Relaxed structures from a DFT study of SiH2Cl2 adsorbed on fluorinated monoclinic ZrO2(-111), with 18.0 F per nm²

They can include metastable forms and reference structures, such as a clean host or a free molecule. Learned potentials proposed many of the starting structures, and made any amorphous part.

A slab (Cl2F48H2O48SiZr36), relaxed in r2SCAN+rVV10 with the first 48 atoms held:
137
Lattice="11.9703 0 0 -4.9808 11.1149 0 0 0 32" pbc="T T F"
F 9.416 1.998 5.005
F 3.769 5.708 5.004
F -1.879 9.416 5
F 6.556 1.361 5.582
F 0.907 5.067 5.582
F 7.224 8.771 5.582
F 2.499 2.95 5.812
F 8.819 6.657 5.812
F 3.168 10.36 5.813
F -0.054 2.424 5.918
F 6.268 6.127 5.92
F 0.618 9.832 5.919
F 1.662 0.015 6.116
F 7.983 3.722 6.116
F 2.332 7.427 6.116
F 10.669 0.321 6.457
F 5.018 4.027 6.457
F -0.633 7.733 6.457
Zr 9.733 2.516 6.792
Zr 4.082 6.221 6.792
Zr -1.568 9.925 6.79
O 4.276 0.652 6.855
O -1.375 4.358 6.854
O 4.945 8.062 6.856
Zr 6.382 0.217 7.083
Zr 0.731 3.923 7.081
Zr 7.05 7.628 7.082
Zr 3.832 2.529 7.253
Zr -1.818 6.235 7.253
Zr 4.502 9.94 7.253
F 8.421 0.907 7.529
F 2.77 4.612 7.528
F -2.88 8.319 7.529
Zr 0.495 0.382 7.725
Zr 6.815 4.087 7.724
Zr 1.165 7.793 7.724
F 1.828 2.098 7.913
F 8.149 5.802 7.914
F 2.499 9.507 7.915
O 5.924 2.207 7.965
O 0.273 5.912 7.965
O 6.593 9.617 7.966
O -0.662 2.122 8.224
O 5.658 5.827 8.225
O 0.008 9.533 8.225
O 8.57 3.279 8.473
O 2.92 6.984 8.473
O -2.73 10.69 8.473
O 3.851 2.963 9.199
O -1.798 6.672 9.197
O 4.522 10.373 9.203
O 6.66 0.243 9.519
O 1.004 3.946 9.512
O 7.324 7.653 9.513
O 0.223 0.289 9.84
O 6.544 3.991 9.84
O 0.893 7.698 9.839
Zr 5.556 2.02 10.127
Zr -0.093 5.725 10.125
Zr 6.227 9.43 10.129
O 4.252 0.462 10.311
Zr -0.284 2.362 10.338
O -1.401 4.167 10.306
Zr 6.034 6.067 10.335
O 4.921 7.871 10.315
Zr 0.387 9.772 10.339
Zr 8.609 3.542 10.542
Zr 2.955 7.245 10.544
Zr -2.694 10.952 10.545
O 9.72 1.736 10.566
O 4.068 5.441 10.559
O -1.578 9.148 10.566
Zr 2.769 3.883 10.749
Zr -2.879 7.589 10.747
Zr 8.423 0.173 10.756
O 1.779 1.908 11.034
O 8.096 5.615 11.028
O 2.45 9.313 11.036
O 7.323 1.957 11.38
O 1.668 5.662 11.368
O -3.978 9.369 11.367
O 4.478 2.94 11.681
O -1.175 6.636 11.681
O 5.147 10.34 11.695
O -0.247 2.636 12.403
O 6.057 6.311 12.404
O 0.42 10.034 12.404
O 2.666 0.087 12.66
O 8.981 3.798 12.657
O 3.331 7.483 12.66
O 2.401 3.696 12.903
O -3.251 7.396 12.895
O 3.068 11.09 12.903
F 0.179 0.11 12.953
F 6.501 3.801 12.974
F 0.845 7.506 12.969
Zr 1.51 1.822 13.145
Zr 7.827 5.529 13.139
Zr 2.179 9.223 13.151
F 5.542 1.284 13.346
F 6.229 8.667 13.343
F -0.102 4.985 13.36
Zr 4.493 3.365 13.629
Zr -1.16 7.065 13.627
Zr 5.174 10.77 13.64
Zr 7.6 1.971 13.762
Zr 1.944 5.68 13.797
Zr -3.7 9.381 13.797
O 9.701 1.541 13.95
O 4.048 5.245 14.026
O -1.592 8.948 13.998
Zr -1.417 3.384 14.101
Zr 4.906 7.087 14.102
Zr -0.741 10.794 14.103
F 3.294 1.88 14.434
F -2.359 5.576 14.432
F 3.982 9.272 14.423
F 0.327 2.156 14.757
F 6.666 5.883 14.757
F 0.997 9.573 14.753
F 8.412 3.42 14.978
F 2.738 7.167 14.975
F 6.582 10.307 15.029
F -2.875 10.855 14.981
F 5.83 2.945 15.068
F 0.182 6.648 15.068
F 7.39 0.808 15.254
F 1.77 4.522 15.29
F 8.134 8.204 15.283
F 4.586 0.208 15.885
F -1.077 3.904 15.883
F 5.236 7.601 15.889
Cl 9.913 0.641 17.154
Cl 2.606 9.394 17.555
H 7.159 1.119 17.904
Si 8.199 0.118 18.173
H 8.573 0.038 19.595

A slab (Cl2F48H2O48SiZr36), relaxed in r2SCAN+rVV10 with the first 48 atoms held:
137
Lattice="11.9703 0 0 -4.9808 11.1149 0 0 0 32" pbc="T T F"
F 9.416 1.998 5.005
F 3.769 5.708 5.004
F -1.879 9.416 5
F 6.556 1.361 5.582
F 0.907 5.067 5.582
F 7.224 8.771 5.582
F 2.499 2.95 5.812
F 8.819 6.657 5.812
F 3.168 10.36 5.813
F -0.054 2.424 5.918
F 6.268 6.127 5.92
F 0.618 9.832 5.919
F 1.662 0.015 6.116
F 7.983 3.722 6.116
F 2.332 7.427 6.116
F 10.669 0.321 6.457
F 5.018 4.027 6.457
F -0.633 7.733 6.457
Zr 9.733 2.516 6.792
Zr 4.082 6.221 6.792
Zr -1.568 9.925 6.79
O 4.276 0.652 6.855
O -1.375 4.358 6.854
O 4.945 8.062 6.856
Zr 6.382 0.217 7.083
Zr 0.731 3.923 7.081
Zr 7.05 7.628 7.082
Zr 3.832 2.529 7.253
Zr -1.818 6.235 7.253
Zr 4.502 9.94 7.253
F 8.421 0.907 7.529
F 2.77 4.612 7.528
F -2.88 8.319 7.529
Zr 0.495 0.382 7.725
Zr 6.815 4.087 7.724
Zr 1.165 7.793 7.724
F 1.828 2.098 7.913
F 8.149 5.802 7.914
F 2.499 9.507 7.915
O 5.924 2.207 7.965
O 0.273 5.912 7.965
O 6.593 9.617 7.966
O -0.662 2.122 8.224
O 5.658 5.827 8.225
O 0.008 9.533 8.225
O 8.57 3.279 8.473
O 2.92 6.984 8.473
O -2.73 10.69 8.473
O 3.851 2.962 9.198
O -1.798 6.672 9.196
O 4.522 10.374 9.206
O 6.66 0.243 9.522
O 1.005 3.944 9.51
O 7.323 7.657 9.513
O 0.223 0.288 9.841
O 6.544 3.99 9.84
O 0.893 7.699 9.839
Zr 5.557 2.021 10.128
Zr -0.092 5.724 10.123
Zr 6.223 9.432 10.135
O 4.252 0.463 10.313
Zr -0.285 2.362 10.336
O -1.401 4.166 10.299
Zr 6.035 6.068 10.334
O 4.921 7.873 10.317
Zr 0.388 9.773 10.341
Zr 8.609 3.543 10.541
Zr 2.954 7.244 10.544
Zr -2.692 10.951 10.543
O 9.721 1.736 10.566
O 4.069 5.441 10.557
O -1.578 9.147 10.566
Zr 2.769 3.884 10.747
Zr -2.878 7.586 10.743
Zr 8.425 0.173 10.764
O 1.78 1.907 11.033
O 8.094 5.616 11.024
O 2.452 9.312 11.037
O 7.323 1.957 11.383
O 1.667 5.662 11.364
O -3.977 9.369 11.37
O 4.476 2.943 11.677
O -1.174 6.632 11.678
O 5.144 10.341 11.711
O -0.248 2.642 12.401
O 6.058 6.314 12.403
O 0.425 10.037 12.405
O 8.99 3.81 12.648
O 2.654 0.078 12.664
O 3.327 7.474 12.658
F 0.171 0.117 12.949
O 2.399 3.698 12.9
O -3.247 7.392 12.889
O 3.067 11.089 12.914
F 6.5 3.803 12.969
F 0.845 7.506 12.965
Zr 1.508 1.825 13.14
Zr 7.828 5.527 13.14
Zr 2.179 9.22 13.148
F 5.53 1.29 13.34
F 6.235 8.669 13.345
F -0.1 4.985 13.361
Zr 4.487 3.368 13.626
Zr -1.158 7.061 13.624
Zr 5.175 10.773 13.662
Zr 7.589 1.972 13.762
Zr 1.947 5.684 13.799
Zr -3.681 9.384 13.768
O 9.694 1.546 13.946
O 4.049 5.248 14.025
O -1.575 8.947 13.978
Zr -1.42 3.387 14.094
Zr 4.91 7.088 14.097
Zr -0.736 10.796 14.109
F 3.288 1.878 14.43
F -2.357 5.576 14.435
F 3.985 9.254 14.408
F 0.325 2.148 14.753
F 6.667 5.887 14.757
F 1.011 9.578 14.761
F 8.4 3.433 14.962
F 2.743 7.167 14.978
F 6.638 10.297 15.017
F -2.852 10.837 14.989
F 5.814 2.961 15.067
F 0.188 6.646 15.065
F 7.339 0.83 15.251
F 1.771 4.518 15.287
F 8.164 8.209 15.267
F 4.579 0.204 15.892
F -1.09 3.88 15.886
F 5.251 7.622 15.881
Cl 9.582 0.166 16.906
H 0.438 0.583 17.311
H 6.652 9.369 17.622
Si 6.393 10.797 17.839
Cl 11.132 0.037 19.828

A slab (Cl2F48H2O48SiZr36), relaxed in r2SCAN+rVV10 with the first 48 atoms held:
137
Lattice="11.9703 0 0 -4.9808 11.1149 0 0 0 32" pbc="T T F"
F 9.416 1.998 5.005
F 3.769 5.708 5.004
F -1.879 9.416 5
F 6.556 1.361 5.582
F 0.907 5.067 5.582
F 7.224 8.771 5.582
F 2.499 2.95 5.812
F 8.819 6.657 5.812
F 3.168 10.36 5.813
F -0.054 2.424 5.918
F 6.268 6.127 5.92
F 0.618 9.832 5.919
F 1.662 0.015 6.116
F 7.983 3.722 6.116
F 2.332 7.427 6.116
F 10.669 0.321 6.457
F 5.018 4.027 6.457
F -0.633 7.733 6.457
Zr 9.733 2.516 6.792
Zr 4.082 6.221 6.792
Zr -1.568 9.925 6.79
O 4.276 0.652 6.855
O -1.375 4.358 6.854
O 4.945 8.062 6.856
Zr 6.382 0.217 7.083
Zr 0.731 3.923 7.081
Zr 7.05 7.628 7.082
Zr 3.832 2.529 7.253
Zr -1.818 6.235 7.253
Zr 4.502 9.94 7.253
F 8.421 0.907 7.529
F 2.77 4.612 7.528
F -2.88 8.319 7.529
Zr 0.495 0.382 7.725
Zr 6.815 4.087 7.724
Zr 1.165 7.793 7.724
F 1.828 2.098 7.913
F 8.149 5.802 7.914
F 2.499 9.507 7.915
O 5.924 2.207 7.965
O 0.273 5.912 7.965
O 6.593 9.617 7.966
O -0.662 2.122 8.224
O 5.658 5.827 8.225
O 0.008 9.533 8.225
O 8.57 3.279 8.473
O 2.92 6.984 8.473
O -2.73 10.69 8.473
O 3.851 2.962 9.198
O -1.798 6.672 9.196
O 4.522 10.374 9.206
O 6.66 0.243 9.522
O 1.005 3.944 9.51
O 7.323 7.657 9.513
O 0.223 0.288 9.841
O 6.544 3.99 9.84
O 0.893 7.699 9.839
Zr 5.557 2.021 10.128
Zr -0.092 5.724 10.124
Zr 6.223 9.432 10.135
O 4.252 0.463 10.314
Zr -0.285 2.362 10.336
O -1.401 4.166 10.299
Zr 6.035 6.068 10.334
O 4.921 7.872 10.317
Zr 0.388 9.773 10.341
Zr 8.609 3.543 10.541
Zr 2.954 7.244 10.544
Zr -2.692 10.951 10.543
O 9.721 1.736 10.566
O 4.069 5.441 10.557
O -1.578 9.147 10.566
Zr 2.769 3.884 10.747
Zr -2.878 7.586 10.743
Zr 8.425 0.173 10.764
O 1.78 1.907 11.033
O 8.094 5.616 11.024
O 2.452 9.312 11.037
O 7.323 1.957 11.382
O 1.667 5.662 11.364
O -3.977 9.369 11.37
O 4.476 2.942 11.677
O -1.174 6.632 11.678
O 5.144 10.341 11.711
O -0.248 2.642 12.401
O 6.058 6.313 12.403
O 0.425 10.037 12.405
O 8.99 3.809 12.648
O 2.654 0.078 12.664
O 3.328 7.475 12.658
F 0.171 0.117 12.949
O 2.399 3.698 12.9
O -3.247 7.392 12.889
O 3.067 11.089 12.914
F 6.5 3.803 12.97
F 0.845 7.506 12.966
Zr 1.508 1.825 13.14
Zr 7.828 5.527 13.14
Zr 2.18 9.22 13.148
F 5.53 1.29 13.341
F 6.235 8.669 13.345
F -0.1 4.984 13.361
Zr 4.488 3.368 13.627
Zr -1.158 7.06 13.624
Zr 5.175 10.773 13.661
Zr 7.59 1.972 13.763
Zr 1.947 5.683 13.799
Zr -3.682 9.383 13.768
O 9.694 1.546 13.946
O 4.049 5.247 14.026
O -1.575 8.947 13.978
Zr -1.42 3.387 14.095
Zr 4.91 7.088 14.098
Zr -0.736 10.796 14.109
F 3.288 1.878 14.43
F -2.357 5.576 14.436
F 3.985 9.255 14.409
F 0.325 2.148 14.753
F 6.667 5.887 14.757
F 1.011 9.578 14.761
F 8.401 3.433 14.963
F 2.744 7.166 14.978
F 6.638 10.296 15.017
F -2.852 10.837 14.989
F 5.815 2.96 15.067
F 0.188 6.646 15.065
F 7.341 0.829 15.252
F 1.772 4.518 15.287
F 8.164 8.208 15.267
F 4.579 0.204 15.892
F -1.089 3.88 15.886
F 5.252 7.622 15.882
Cl 9.587 0.17 16.911
H 0.446 0.586 17.299
H 6.66 9.373 17.625
Si 6.403 10.803 17.837
Cl 11.154 0.051 19.826

A slab (Cl2F48H2O48SiZr36), relaxed in r2SCAN+rVV10 with the first 48 atoms held:
137
Lattice="11.9703 0 0 -4.9808 11.1149 0 0 0 32" pbc="T T F"
F 9.416 1.998 5.005
F 3.769 5.708 5.004
F -1.879 9.416 5
F 6.556 1.361 5.582
F 0.907 5.067 5.582
F 7.224 8.771 5.582
F 2.499 2.95 5.812
F 8.819 6.657 5.812
F 3.168 10.36 5.813
F -0.054 2.424 5.918
F 6.268 6.127 5.92
F 0.618 9.832 5.919
F 1.662 0.015 6.116
F 7.983 3.722 6.116
F 2.332 7.427 6.116
F 10.669 0.321 6.457
F 5.018 4.027 6.457
F -0.633 7.733 6.457
Zr 9.733 2.516 6.792
Zr 4.082 6.221 6.792
Zr -1.568 9.925 6.79
O 4.276 0.652 6.855
O -1.375 4.358 6.854
O 4.945 8.062 6.856
Zr 6.382 0.217 7.083
Zr 0.731 3.923 7.081
Zr 7.05 7.628 7.082
Zr 3.832 2.529 7.253
Zr -1.818 6.235 7.253
Zr 4.502 9.94 7.253
F 8.421 0.907 7.529
F 2.77 4.612 7.528
F -2.88 8.319 7.529
Zr 0.495 0.382 7.725
Zr 6.815 4.087 7.724
Zr 1.165 7.793 7.724
F 1.828 2.098 7.913
F 8.149 5.802 7.914
F 2.499 9.507 7.915
O 5.924 2.207 7.965
O 0.273 5.912 7.965
O 6.593 9.617 7.966
O -0.662 2.122 8.224
O 5.658 5.827 8.225
O 0.008 9.533 8.225
O 8.57 3.279 8.473
O 2.92 6.984 8.473
O -2.73 10.69 8.473
O 3.851 2.963 9.198
O -1.798 6.672 9.197
O 4.522 10.373 9.204
O 6.659 0.244 9.52
O 1.004 3.946 9.511
O 7.324 7.654 9.514
O 0.223 0.289 9.841
O 6.544 3.991 9.84
O 0.893 7.699 9.838
Zr 5.555 2.021 10.127
Zr -0.093 5.725 10.124
Zr 6.227 9.43 10.132
O 4.252 0.462 10.312
Zr -0.285 2.362 10.338
O -1.401 4.167 10.304
Zr 6.035 6.067 10.335
O 4.921 7.872 10.315
Zr 0.387 9.773 10.339
Zr 8.609 3.543 10.541
Zr 2.955 7.244 10.543
Zr -2.694 10.951 10.545
O 9.72 1.736 10.566
O 4.069 5.441 10.559
O -1.578 9.148 10.566
Zr 2.768 3.884 10.748
Zr -2.879 7.588 10.747
Zr 8.425 0.173 10.758
O 1.779 1.909 11.034
O 8.097 5.615 11.029
O 2.45 9.313 11.035
O 7.322 1.958 11.381
O 1.667 5.663 11.366
O -3.978 9.369 11.369
O 4.475 2.942 11.677
O -1.174 6.635 11.68
O 5.147 10.34 11.702
O -0.251 2.635 12.403
O 6.059 6.314 12.404
O 0.422 10.034 12.407
O 2.664 0.086 12.66
O 8.984 3.795 12.653
O 3.33 7.482 12.658
F 0.177 0.113 12.95
O 2.398 3.697 12.902
O -3.249 7.395 12.895
O 3.071 11.092 12.902
F 6.498 3.806 12.965
F 0.845 7.507 12.969
Zr 1.508 1.823 13.144
Zr 7.828 5.527 13.141
Zr 2.181 9.223 13.147
F 5.535 1.288 13.337
F 6.23 8.669 13.348
F -0.101 4.984 13.362
Zr 4.489 3.367 13.626
Zr -1.16 7.064 13.626
Zr 5.175 10.771 13.65
Zr 7.596 1.978 13.751
Zr 1.944 5.682 13.798
Zr -3.694 9.383 13.793
O 9.697 1.54 13.969
O 4.047 5.247 14.023
O -1.584 8.949 13.993
Zr -1.419 3.383 14.103
Zr 4.907 7.087 14.1
Zr -0.738 10.797 14.103
F 3.293 1.879 14.432
F -2.356 5.574 14.431
F 3.98 9.266 14.418
F 0.33 2.161 14.756
F 6.665 5.885 14.757
F 1.012 9.576 14.762
F 8.398 3.433 14.964
F 2.737 7.169 14.975
F 6.606 10.31 15.023
F -2.864 10.851 14.983
F 5.824 2.953 15.06
F 0.182 6.648 15.069
F 7.357 0.81 15.233
F 1.771 4.524 15.291
F 8.145 8.204 15.279
F 4.587 0.204 15.888
F -1.091 3.892 15.89
F 5.232 7.603 15.888
Cl 9.734 0.102 17.07
H 1.972 10.523 17.454
Si 7.95 0.271 18.102
Cl 7.331 2.207 18.11
H 3.274 10.985 19.485
